Relaxed structures: MgCuPI

In MgCuPI, every I atom was replaced by Cl or Br. Each began in the structure of MgCuPI, and the atoms and the lattice relaxed within its symmetry.

MgCuPBr (Pmm2), held on the lattice of MgCuPI, relaxed in PBE (Quantum ESPRESSO):
{"group": "Pmm2", "cell": {"a": 3.762, "b": 4.348, "c": 6.439}, "sites": [["Br", "1b", 0, 0.5, 0.8271], ["Cu", "1a", 0, 0, 0.5069], ["Mg", "1d", 0.5, 0.5, 0.1115], ["P", "1c", 0.5, 0, 0.3183]]}
